Relaxed crystal structures

FeCr2O4 (I41/amd), relaxed in r2SCAN:
{"group": "I4_1/amd", "origin": 2, "cell": {"a": 5.926, "c": 8.309}, "sites": [["Fe", "4a", 0, 0.75, 0.125], ["Cr", "8d", 0, 0, 0.5], ["O", "16h", 0, 0.4749, 0.2609]]}

Fe3O4 (Imma), relaxed in r2SCAN:
{"group": "Imma", "cell": {"a": 5.858, "b": 5.96, "c": 8.372}, "sites": [["Fe", "4a", 0, 0, 0], ["Fe", "4c", 0.25, 0.25, 0.25], ["Fe", "4e", 0, 0.25, 0.6255], ["O", "8h", 0, 0.0093, 0.248], ["O", "8i", 0.2379, 0.25, 0.005]]}

Fe2CrO4 (Imma), relaxed in r2SCAN:
{"group": "Imma", "cell": {"a": 5.83, "b": 5.965, "c": 8.39}, "sites": [["Cr", "4a", 0, 0, 0], ["Fe", "4c", 0.25, 0.25, 0.25], ["Fe", "4e", 0, 0.25, 0.6311], ["O", "8h", 0, 0.0073, 0.2353], ["O", "8i", 0.2297, 0.25, 0.0068]]}

FeCrO4 (Cmcm), relaxed in r2SCAN:
{"group": "Cmcm", "cell": {"a": 5.54, "b": 8.177, "c": 6.225}, "sites": [["Fe", "4a", 0, 0, 0], ["Cr", "4c", 0, 0.3576, 0.25], ["O", "8f", 0, 0.2375, 0.0397], ["O", "8g", 0.2583, 0.4747, 0.25]]}
